Relaxed structures from a DFT study of a Ga dangling bond (backed by two As and one O) near the interface of Al2O3 on Ga-terminated GaAs(001)

They can include metastable forms and reference structures, such as a clean host or a free molecule. Learned potentials proposed many of the starting structures, and made any amorphous part.

A reaction's end (Al56As48Ga56H4O95), relaxed in r2SCAN under constraints:
259
Lattice="11.3358 0 0 0 11.3358 0 -0.0466 0.1965 31.2178" pbc="T T T"
Ga 8.669 8.697 0.162
Ga 2.579 8.822 0.239
Ga 8.163 2.748 0.266
O 1.712 4.076 0.263
Ga 5.794 5.513 0.317
Ga 0.136 11.255 0.31
Ga 5.27 0.476 0.499
Ga 2.859 2.905 0.99
As 9.815 4.299 1.384
As 1.258 7.159 1.476
As 7.062 7.274 1.487
As 4.101 10.062 1.712
As 9.893 10.066 1.738
As 1.333 1.334 1.919
As 6.963 1.471 1.884
As 4.365 4.454 1.948
Ga 8.458 5.75 2.913
Ga 11.22 2.974 2.987
Ga 2.693 5.852 3.035
Ga 11.294 8.543 3.05
Ga 5.61 8.614 3.003
Ga 8.449 0.053 3.196
Ga 5.696 2.982 3.329
Ga 2.782 11.354 3.3
As 1.324 4.36 4.448
As 9.845 7.137 4.445
As 9.844 1.575 4.506
As 4.159 7.239 4.462
As 6.996 9.97 4.532
As 4.198 1.522 4.612
As 7.13 4.448 4.569
As 1.317 9.933 4.587
Ga 11.254 0.113 5.91
Ga 2.731 2.961 5.934
Ga 5.587 5.82 5.892
Ga 11.265 5.762 5.9
Ga 8.44 8.549 5.907
Ga 5.621 0.092 5.981
Ga 8.47 2.966 5.971
Ga 2.781 8.588 5.976
As 4.18 4.386 7.317
As 9.844 10.015 7.316
As 1.33 1.518 7.352
As 7.035 1.541 7.362
As 9.875 4.368 7.377
As 1.343 7.17 7.354
As 7.001 7.19 7.36
As 4.184 10.021 7.38
Ga 8.453 0.102 8.748
Ga 5.585 2.963 8.748
Ga 2.758 0.106 8.775
Ga 11.257 2.93 8.782
Ga 2.774 5.779 8.761
Ga 8.421 5.766 8.77
Ga 5.605 8.617 8.79
Ga 11.271 8.622 8.756
As 4.182 1.536 10.165
As 9.841 1.504 10.205
As 1.352 4.356 10.152
As 6.999 4.358 10.201
As 4.17 7.208 10.197
As 9.832 7.21 10.162
As 1.346 10.028 10.213
As 7.038 10.047 10.172
Ga 11.274 5.792 11.536
Ga 5.629 0.137 11.57
Ga 11.274 0.119 11.642
Ga 2.736 2.933 11.563
Ga 8.384 2.894 11.615
Ga 5.595 5.808 11.611
Ga 8.435 8.63 11.598
Ga 2.765 8.611 11.653
As 9.864 4.345 12.915
As 4.133 4.362 12.948
As 1.363 1.554 13.044
As 1.312 7.158 13.026
As 6.982 7.275 13.031
As 9.862 10.006 13.045
As 4.235 10.085 12.997
As 6.969 1.504 13.102
Ga 8.467 5.785 14.26
Ga 2.87 0.18 14.43
Ga 5.418 2.946 14.426
Ga 11.259 3.014 14.416
Ga 2.743 5.715 14.416
Ga 11.294 8.609 14.481
Ga 5.569 8.709 14.526
Ga 8.416 11.359 14.479
As 6.972 4.42 15.606
As 9.86 1.523 15.779
As 9.835 7.076 15.815
As 3.943 7.33 15.792
As 1.552 9.992 15.767
As 1.32 4.339 15.939
As 4.065 1.637 16.01
As 7.077 10.022 16.079
H 3.952 4.676 16.746
Ga 5.79 6.195 16.716
Ga 8.234 2.881 16.942
Ga 0.176 0.19 16.972
Ga 5.788 0.441 17.269
H 4.354 4.316 17.286
Ga 0.14 5.993 17.331
Ga 8.287 8.15 17.34
Ga 2.284 2.717 17.622
Ga 2.613 8.658 17.705
O 7.057 1.732 17.909
O 6.719 7.271 17.9
O 0.908 7.691 17.897
O 1.224 1.224 18.193
O 11.139 10.397 18.417
H 4.899 3.345 18.5
O 8.693 3.741 18.458
O 4.305 8.454 18.573
O 4.757 11.245 18.716
Al 11.122 8.701 18.833
O 11.193 5.119 18.929
O 9.446 8.024 18.868
O 2.573 3.86 19.044
O 2.286 9.981 19.228
Al 5.828 7.636 19.515
Al 7.519 2.404 19.56
Al 1.075 11.289 19.569
Al 9.992 3.874 19.688
Al 4.002 9.734 19.794
Al 4.313 3.823 19.948
O 4.947 6.104 20.014
Al 1.311 4.755 20.094
Al 5.18 0.764 20.158
O 6.895 0.728 20.341
O 9.14 2.272 20.278
O 6.509 3.706 20.271
O 1.892 6.57 20.271
O 0.269 3.175 20.367
O 7.358 6.896 20.364
O 6.08 9.303 20.414
Al 8.893 7.665 20.592
O 0.004 8.594 20.603
O 4.309 2.159 20.787
Al 7.256 5.191 20.832
O 10.879 11.255 20.768
O 9.077 4.93 20.882
O 1.823 0.872 21.004
Al 3.522 6.603 20.961
O 3.853 8.39 21.131
O 8.737 9.342 21.132
O 3.221 4.652 21.235
Al 7.332 10.482 21.209
O 4.248 10.956 21.216
Al 9.739 1.117 21.354
Al 0.616 7.07 21.419
Al 10.402 9.784 21.61
Al 0.888 2.222 21.661
O 0.344 5.288 21.673
Al 3.338 1.136 21.876
O 9.913 7.136 22.063
O 8.571 0.23 22.229
Al 5.002 9.263 22.239
Al 10.016 5.259 22.407
O 10.77 1.83 22.625
O 6.799 5.26 22.557
O 2.186 2.727 22.789
O 6.463 10.319 22.842
O 3.582 6.511 22.885
Al 3.051 4.461 22.988
O 1.075 7.678 23.028
O 6.033 7.876 23.036
O 6.692 2.095 23.274
O 9.029 3.851 23.32
Al 5.415 6.184 23.336
O 10.765 9.682 23.341
O 3.993 0.816 23.494
Al 7.225 3.798 23.494
O 4.683 4.34 23.625
O 3.709 9.376 23.605
Al 7.664 0.352 23.758
Al 10.669 7.618 23.837
Al 2.686 7.86 23.767
Al 9.85 2.454 24.007
O 10.655 5.822 24.039
Al 7.132 8.867 24.081
O 1.5 0.694 24.27
Al 5.346 1.614 24.279
O 2.085 4.424 24.53
Al 0.386 10.679 24.488
Al 3.086 10.867 24.491
Al 1.563 2.575 24.601
O 8.248 10.187 24.564
O 8.785 7.806 24.689
O 8.773 1.39 24.851
O 11.179 3.086 24.951
O 5.297 6.277 25.089
O 1.76 9.72 25.072
O 6.428 0.49 25.222
O 6.831 4.201 25.159
Al 5.02 4.439 25.415
Al 10.876 4.796 25.407
O 4.694 2.633 25.532
O 2.346 7.174 25.457
Al 9.484 9.383 25.503
O 11.032 8.164 25.583
O 6.116 8.951 25.626
O 10.6 10.785 25.829
Al 2.266 5.446 25.991
O 3.993 11.375 25.971
Al 1.353 8.451 26.234
O 9.403 5.121 26.343
Al 5.859 7.329 26.346
Al 7.798 1.153 26.425
O 2.041 2.3 26.373
Al 5.659 10.516 26.386
Al 8.972 7.098 26.5
Al 3.713 1.718 26.614
Al 7.613 4.564 26.708
O 3.764 4.853 26.658
O 0.652 5.222 26.727
O 7.349 6.5 26.819
O 7.935 2.782 27.054
O 8.88 8.911 27.101
O 4.616 7.222 27.591
Al 10.546 11.086 27.558
O 6.687 11.493 27.627
O 9.083 0.684 27.818
Al 0.876 2.296 27.769
O 6.068 4.522 27.806
O 2.1 8.994 27.771
O 4.852 9.823 27.872
O 0.712 0.55 28.019
O 10.688 3.159 27.992
O 9.956 6.913 27.997
Al 10.409 5.17 28.104
O 4.361 1.677 28.231
Al 4.525 5.526 28.266
Al 9.029 2.651 28.44
Al 3.76 8.527 28.407
O 11.017 9.697 28.514
O 8.653 4.511 28.772
Al 9.665 8.544 28.763
Al 4.846 11.311 28.78
Al 1.433 10.345 28.915
O 1.865 2.829 29.127
O 3.084 5.344 29.17
Al 7.704 11.457 29.226
Al 6.974 4.867 29.293
O 3.034 11.283 29.297
Al 3.143 1.712 29.541
O 0.121 5.351 29.579
O 5.72 6.058 29.727
O 8.432 9.841 29.717
Al 1.727 4.564 29.804
O 8.296 1.848 29.891
O 3.531 8.464 30.089
O 6.019 11.452 30.1
H 10.782 0.96 30.394
O 9.789 7.723 30.472
O 1.18 10.14 30.704
O 6.9 4.224 30.927
O 3.939 1.97 31.068
Ga 10.867 6.259 31.134

A reaction's end (Al56As48Ga56H4O95), relaxed in r2SCAN:
259
Lattice="11.3358 0 0 0 11.3358 0 -0.0466 0.1965 31.2178" pbc="T T T"
Ga 8.666 8.698 0.167
Ga 2.574 8.82 0.241
Ga 8.163 2.745 0.269
O 1.73 4.088 0.261
Ga 5.793 5.506 0.328
Ga 0.131 11.255 0.316
Ga 5.269 0.472 0.501
Ga 2.863 2.906 0.993
As 9.816 4.293 1.387
As 1.26 7.153 1.478
As 7.063 7.268 1.488
As 4.102 10.056 1.709
As 9.895 10.061 1.742
As 1.335 1.333 1.918
As 6.966 1.462 1.883
As 4.369 4.446 1.96
Ga 8.46 5.742 2.918
Ga 11.221 2.967 2.993
Ga 2.694 5.846 3.041
Ga 5.61 8.607 3.006
Ga 11.296 8.536 3.054
Ga 8.45 0.045 3.201
Ga 5.701 2.97 3.335
Ga 2.784 11.347 3.299
As 9.849 7.126 4.445
As 9.848 1.565 4.509
As 1.328 4.351 4.45
As 4.163 7.23 4.465
As 6.999 9.959 4.533
As 4.202 1.509 4.613
As 7.136 4.436 4.571
As 1.322 9.925 4.586
Ga 11.26 0.101 5.913
Ga 2.737 2.949 5.937
Ga 5.592 5.806 5.895
Ga 11.269 5.751 5.904
Ga 8.444 8.536 5.91
Ga 5.625 0.079 5.983
Ga 8.477 2.955 5.975
Ga 2.785 8.579 5.978
As 4.19 4.37 7.318
As 9.851 9.999 7.314
As 1.338 1.504 7.352
As 7.042 1.526 7.361
As 9.884 4.355 7.379
As 1.349 7.158 7.353
As 7.008 7.173 7.36
As 4.191 10.008 7.382
Ga 8.46 0.085 8.747
Ga 2.765 0.091 8.78
Ga 5.596 2.945 8.753
Ga 11.268 2.915 8.783
Ga 8.429 5.75 8.774
Ga 2.784 5.765 8.759
Ga 5.611 8.599 8.79
Ga 11.277 8.606 8.759
As 1.366 4.341 10.148
As 4.194 1.516 10.168
As 9.852 1.485 10.198
As 7.013 4.338 10.204
As 4.178 7.191 10.196
As 9.84 7.193 10.165
As 1.356 10.008 10.213
As 7.048 10.027 10.167
Ga 11.29 5.775 11.536
Ga 5.636 0.103 11.573
Ga 11.282 0.099 11.639
Ga 2.754 2.924 11.561
Ga 8.403 2.871 11.617
Ga 5.607 5.792 11.609
Ga 8.438 8.609 11.601
Ga 2.772 8.591 11.659
As 4.149 4.349 12.948
As 9.889 4.324 12.912
As 1.378 1.538 13.03
As 1.322 7.135 13.035
As 6.989 7.254 13.032
As 4.255 10.043 13.004
As 9.874 9.982 13.042
As 6.988 1.47 13.09
Ga 8.474 5.755 14.246
Ga 2.877 0.15 14.399
Ga 5.476 2.942 14.405
Ga 11.284 2.994 14.414
Ga 2.782 5.72 14.429
Ga 11.302 8.591 14.49
Ga 8.431 11.33 14.479
Ga 5.556 8.637 14.557
As 6.978 4.439 15.592
As 9.884 1.502 15.772
As 9.83 7.049 15.815
As 4.004 7.24 15.849
As 1.574 9.976 15.766
As 1.348 4.34 15.938
As 4.089 1.615 15.958
As 7.089 9.968 16.067
Ga 8.251 2.891 16.88
Ga 0.215 0.195 16.964
Ga 5.63 5.904 17.004
Ga 5.818 0.397 17.221
Ga 0.154 5.992 17.321
Ga 8.225 8.054 17.337
Ga 2.319 2.744 17.59
Ga 2.653 8.591 17.668
O 7.073 1.731 17.872
O 6.678 7.211 17.943
O 0.911 7.688 17.898
H 4.983 4.961 18.054
O 1.263 1.251 18.186
H 5.231 3.112 18.248
H 4.683 2.615 18.342
O 11.162 10.415 18.422
O 8.716 3.694 18.451
O 4.309 8.4 18.646
O 4.791 11.256 18.702
Al 11.117 8.71 18.812
O 11.249 5.097 18.923
O 9.44 8.016 18.857
O 2.783 3.891 19.01
O 2.314 9.996 19.212
Al 7.563 2.421 19.499
Al 5.826 7.627 19.541
Al 1.109 11.302 19.555
Al 10.029 3.883 19.68
Al 4.009 9.754 19.793
Al 5.206 0.792 20.139
O 6.405 3.774 20.086
Al 4.367 4.015 20.097
Al 1.381 4.759 20.118
O 4.937 6.069 20.244
O 6.92 0.762 20.328
O 9.141 2.31 20.318
O 0.334 3.177 20.349
O 1.887 6.604 20.284
O 7.352 6.913 20.393
O 6.071 9.312 20.439
Al 8.891 7.689 20.577
O -0.011 8.603 20.59
O 4.349 2.23 20.748
Al 7.231 5.204 20.808
O 10.897 11.282 20.773
O 9.049 4.92 20.862
O 1.853 0.892 21.002
Al 3.472 6.699 21.042
O 8.74 9.367 21.114
O 3.824 8.453 21.169
Al 7.335 10.501 21.206
O 4.272 11.013 21.199
O 3.084 4.655 21.277
Al 9.744 1.128 21.362
Al 0.582 7.079 21.414
Al 10.408 9.803 21.594
Al 0.899 2.221 21.669
O 0.317 5.296 21.658
Al 3.373 1.182 21.852
O 9.895 7.14 22.052
O 8.572 0.243 22.232
Al 5.015 9.283 22.252
Al 9.997 5.264 22.395
O 6.766 5.212 22.529
O 10.776 1.846 22.627
O 2.171 2.737 22.823
O 6.47 10.333 22.845
O 3.545 6.551 22.917
Al 2.982 4.486 23.035
O 1.055 7.686 23.025
O 6.036 7.876 23.032
O 6.679 2.109 23.265
O 9.027 3.854 23.316
Al 5.393 6.188 23.322
O 10.755 9.693 23.329
O 3.988 0.843 23.482
Al 7.236 3.796 23.508
O 4.633 4.369 23.618
O 3.725 9.403 23.618
Al 7.66 0.349 23.76
Al 10.651 7.621 23.832
Al 2.651 7.915 23.801
Al 9.846 2.457 24.009
O 10.638 5.825 24.031
Al 7.137 8.861 24.088
O 1.493 0.69 24.29
Al 5.341 1.621 24.282
Al 0.379 10.671 24.48
Al 3.08 10.889 24.481
Al 1.543 2.571 24.621
O 2.031 4.441 24.563
O 8.246 10.19 24.571
O 8.772 7.809 24.684
O 8.764 1.395 24.846
O 11.162 3.084 24.968
O 1.758 9.692 25.033
O 5.299 6.285 25.078
O 6.422 0.498 25.218
O 6.819 4.21 25.157
Al 5.008 4.454 25.407
Al 10.872 4.805 25.405
O 4.684 2.647 25.526
O 2.326 7.182 25.478
Al 9.477 9.384 25.511
O 11.016 8.169 25.579
O 6.112 8.956 25.625
O 10.604 10.78 25.831
Al 2.247 5.46 26.023
O 3.986 11.391 25.961
Al 1.331 8.46 26.243
O 9.392 5.128 26.335
Al 5.853 7.333 26.343
Al 7.794 1.152 26.425
O 2.034 2.307 26.383
Al 5.651 10.522 26.382
Al 8.962 7.096 26.505
Al 3.709 1.731 26.616
Al 7.604 4.568 26.714
O 3.758 4.863 26.651
O 0.628 5.233 26.744
O 7.339 6.503 26.82
O 7.926 2.783 27.046
O 8.87 8.909 27.102
O 4.612 7.23 27.587
Al 10.542 11.09 27.56
O 6.683 11.493 27.621
O 9.079 0.686 27.81
Al 0.867 2.299 27.78
O 6.054 4.525 27.803
O 2.091 9.011 27.765
O 4.837 9.832 27.862
O 0.706 0.554 28.024
O 10.678 3.161 27.996
O 9.948 6.916 27.999
Al 10.405 5.174 28.104
O 4.356 1.681 28.231
Al 4.513 5.534 28.265
Al 9.018 2.654 28.437
Al 3.749 8.533 28.4
O 11.01 9.697 28.511
O 8.635 4.514 28.757
Al 9.657 8.546 28.768
Al 4.835 11.313 28.781
Al 1.427 10.351 28.922
O 1.862 2.836 29.131
O 3.044 5.375 29.13
Al 7.695 11.456 29.226
Al 6.957 4.861 29.294
O 3.026 11.29 29.299
Al 3.14 1.718 29.545
O 0.105 5.347 29.586
O 5.692 6.041 29.733
O 8.427 9.841 29.717
Al 1.717 4.575 29.803
O 8.288 1.848 29.885
O 3.519 8.473 30.079
O 6.013 11.45 30.095
H 10.777 0.957 30.397
O 9.785 7.724 30.473
O 1.174 10.14 30.707
O 6.901 4.223 30.928
O 3.943 1.972 31.068
Ga 10.86 6.26 31.143

A reaction's end (Al56As48Ga56H4O95), relaxed in HSE06:
259
Lattice="11.3358 0 0 0 11.3358 0 -0.0466 0.1965 31.2178" pbc="T T T"
Ga 8.666 8.705 0.141
Ga 8.161 2.756 0.23
Ga 2.565 8.829 0.223
O 1.696 4.058 0.251
Ga 5.805 5.494 0.287
Ga 0.132 11.259 0.306
Ga 5.266 0.478 0.486
Ga 2.853 2.904 0.983
As 9.813 4.298 1.364
As 1.255 7.152 1.456
As 7.067 7.265 1.461
As 4.104 10.056 1.696
As 9.895 10.058 1.729
As 1.335 1.327 1.921
As 6.971 1.475 1.86
As 4.374 4.45 1.93
Ga 8.464 5.747 2.893
Ga 11.222 2.975 2.971
Ga 2.699 5.852 3.014
Ga 11.301 8.535 3.036
Ga 5.617 8.605 2.981
Ga 8.455 0.053 3.179
Ga 5.706 2.978 3.312
Ga 2.796 11.345 3.292
As 1.341 4.352 4.429
As 9.857 7.124 4.427
As 4.174 7.229 4.444
As 9.857 1.568 4.492
As 7.008 9.96 4.51
As 4.218 1.511 4.595
As 7.147 4.441 4.55
As 1.331 9.919 4.572
Ga 11.275 0.105 5.891
Ga 2.753 2.95 5.915
Ga 5.606 5.81 5.874
Ga 11.283 5.754 5.882
Ga 8.459 8.54 5.887
Ga 5.641 0.08 5.964
Ga 8.487 2.959 5.956
Ga 2.801 8.577 5.962
As 1.36 1.503 7.333
As 7.06 1.527 7.346
As 4.213 4.365 7.298
As 1.367 7.155 7.338
As 7.028 7.175 7.34
As 9.871 9.999 7.295
As 9.9 4.357 7.36
As 4.21 10.007 7.365
Ga 8.486 0.087 8.725
Ga 5.622 2.949 8.741
Ga 2.804 5.755 8.736
Ga 11.3 8.61 8.743
Ga 2.788 0.091 8.763
Ga 11.291 2.918 8.758
Ga 8.452 5.756 8.757
Ga 5.636 8.601 8.769
As 1.385 4.34 10.134
As 7.079 10.026 10.148
As 4.217 1.519 10.154
As 9.884 1.486 10.175
As 7.051 4.339 10.197
As 4.208 7.177 10.164
As 9.868 7.195 10.155
As 1.38 10.009 10.203
Ga 5.679 0.116 11.546
Ga 2.764 2.913 11.549
Ga 11.317 5.777 11.528
Ga 11.307 0.109 11.627
Ga 8.46 2.879 11.605
Ga 5.634 5.79 11.589
Ga 2.802 8.566 11.619
Ga 8.474 8.618 11.589
As 4.169 4.347 12.92
As 9.958 4.309 12.932
As 4.291 10.023 12.941
As 1.394 1.535 13.037
As 1.361 7.131 13.023
As 7.025 7.25 13.016
As 9.904 9.995 13.039
As 7.046 1.478 13.066
Ga 8.527 5.758 14.222
Ga 2.922 0.115 14.34
Ga 5.471 2.896 14.348
Ga 2.783 5.673 14.422
Ga 0.043 3.028 14.491
Ga 0.005 8.597 14.467
Ga 5.617 8.69 14.512
Ga 8.478 11.357 14.487
As 7.004 4.394 15.544
As 9.918 1.532 15.808
As 9.873 7.065 15.782
As 3.974 7.309 15.776
As 1.601 9.985 15.755
As 4.107 1.57 15.872
As 1.501 4.303 16.051
As 7.112 10.017 16.069
Ga 5.852 6.196 16.656
Ga 8.206 2.84 16.929
Ga 0.289 0.237 16.98
Ga 5.738 0.395 17.258
Ga 0.171 5.982 17.284
Ga 8.326 8.157 17.308
Ga 2.631 8.643 17.687
Ga 2.613 2.645 17.815
H 5 4.57 17.841
O 6.729 7.302 17.849
O 6.965 1.738 17.88
O 0.942 7.672 17.916
H 4.533 5.15 17.999
O 1.375 1.213 18.221
O 11.186 10.427 18.399
H 4.263 2.629 18.488
O 8.55 3.72 18.468
O 4.285 8.414 18.616
O 4.708 11.193 18.715
O 9.485 8.07 18.823
Al 11.164 8.727 18.816
O 11.076 5.128 18.873
O 2.54 3.932 19.232
O 2.252 9.933 19.262
Al 7.4 2.433 19.522
Al 5.875 7.733 19.488
Al 1.086 11.291 19.574
Al 9.831 3.918 19.707
Al 3.937 9.667 19.855
O 6.205 3.757 20.043
Al 1.121 4.783 20.035
Al 4.235 3.654 20.085
Al 5.115 0.675 20.177
O 5.134 6.223 20.165
O 6.826 0.74 20.334
O 8.99 2.319 20.321
O 0.147 3.181 20.346
O 7.392 7.005 20.293
O 1.939 6.478 20.354
O 6.029 9.344 20.435
Al 8.926 7.708 20.551
O -0.013 8.584 20.597
Al 6.912 5.339 20.722
O 10.837 11.287 20.741
O 8.877 4.973 20.847
O 4.288 2.062 20.884
O 1.778 0.885 21.02
Al 3.594 6.55 21.034
O 8.727 9.392 21.067
O 3.805 8.363 21.197
Al 7.308 10.502 21.214
Al 9.684 1.147 21.327
O 4.17 10.907 21.256
O 3.526 4.668 21.373
Al 0.633 7.077 21.421
Al 0.834 2.251 21.637
O 0.185 5.332 21.576
Al 10.38 9.809 21.585
Al 3.274 1.082 21.936
O 9.835 7.188 22.071
O 8.53 0.247 22.215
Al 4.979 9.248 22.275
Al 9.867 5.312 22.351
O 6.665 5.244 22.496
O 10.72 1.851 22.6
O 2.141 2.757 22.77
O 6.443 10.316 22.845
O 3.572 6.508 22.974
O 1.055 7.675 23.029
Al 3.109 4.45 23.062
O 6.01 7.874 23.082
O 6.652 2.122 23.272
O 8.967 3.881 23.283
O 10.749 9.697 23.313
Al 5.385 6.183 23.418
O 3.964 0.839 23.542
Al 7.166 3.832 23.475
O 3.691 9.385 23.642
Al 7.636 0.36 23.751
O 4.691 4.325 23.78
Al 10.628 7.626 23.807
Al 2.66 7.874 23.784
Al 9.796 2.49 23.971
O 10.604 5.831 23.983
Al 7.116 8.873 24.104
O 1.476 0.696 24.243
Al 5.328 1.653 24.305
O 2.046 4.426 24.53
Al 0.362 10.684 24.466
Al 3.066 10.872 24.522
Al 1.518 2.579 24.582
O 8.233 10.2 24.556
O 8.754 7.823 24.694
O 8.746 1.406 24.825
O 11.14 3.101 24.915
O 1.728 9.73 25.07
O 6.41 0.495 25.211
O 6.877 4.245 25.155
O 5.326 6.286 25.164
Al 10.873 4.82 25.351
O 2.31 7.187 25.467
Al 9.467 9.395 25.492
O 4.748 2.63 25.623
Al 5.081 4.447 25.554
O 11.002 8.169 25.559
O 6.121 8.967 25.657
O 10.585 10.79 25.813
Al 2.246 5.455 25.98
O 3.972 11.38 25.993
Al 1.317 8.462 26.231
O 9.419 5.154 26.314
Al 7.782 1.162 26.401
O 2.019 2.296 26.351
Al 5.885 7.352 26.4
Al 5.648 10.535 26.39
Al 8.989 7.119 26.495
Al 3.693 1.723 26.627
Al 7.66 4.589 26.705
O 3.719 4.871 26.679
O 0.628 5.23 26.697
O 7.377 6.527 26.869
O 7.92 2.785 27.028
O 8.888 8.927 27.098
Al 10.529 11.088 27.541
O 6.68 0.173 27.612
O 4.604 7.249 27.605
O 6.02 4.548 27.719
O 9.072 0.694 27.792
Al 0.858 2.299 27.754
O 2.079 9.01 27.759
O 4.843 9.841 27.875
O 0.691 0.558 28.008
O 10.675 3.17 27.97
O 9.984 6.93 27.979
Al 10.429 5.184 28.051
O 4.335 1.682 28.245
Al 4.472 5.556 28.264
Al 9.018 2.654 28.403
Al 3.738 8.555 28.398
O 11.009 9.709 28.503
O 8.604 4.524 28.682
Al 9.667 8.552 28.752
Al 4.825 11.324 28.781
Al 1.414 10.355 28.906
O 1.849 2.83 29.109
Al 6.93 4.857 29.224
O 3.042 5.366 29.177
Al 7.695 11.467 29.202
O 3.011 11.285 29.29
Al 3.114 1.709 29.543
O 0.097 5.338 29.561
O 5.681 6.024 29.697
O 8.425 9.855 29.707
Al 1.702 4.559 29.797
O 8.3 1.859 29.862
O 3.513 8.478 30.074
O 6.013 11.464 30.083
H 10.778 0.978 30.397
O 9.782 7.73 30.452
O 1.168 10.146 30.694
O 6.907 4.226 30.866
O 3.919 1.96 31.063
Ga 10.854 6.261 31.109
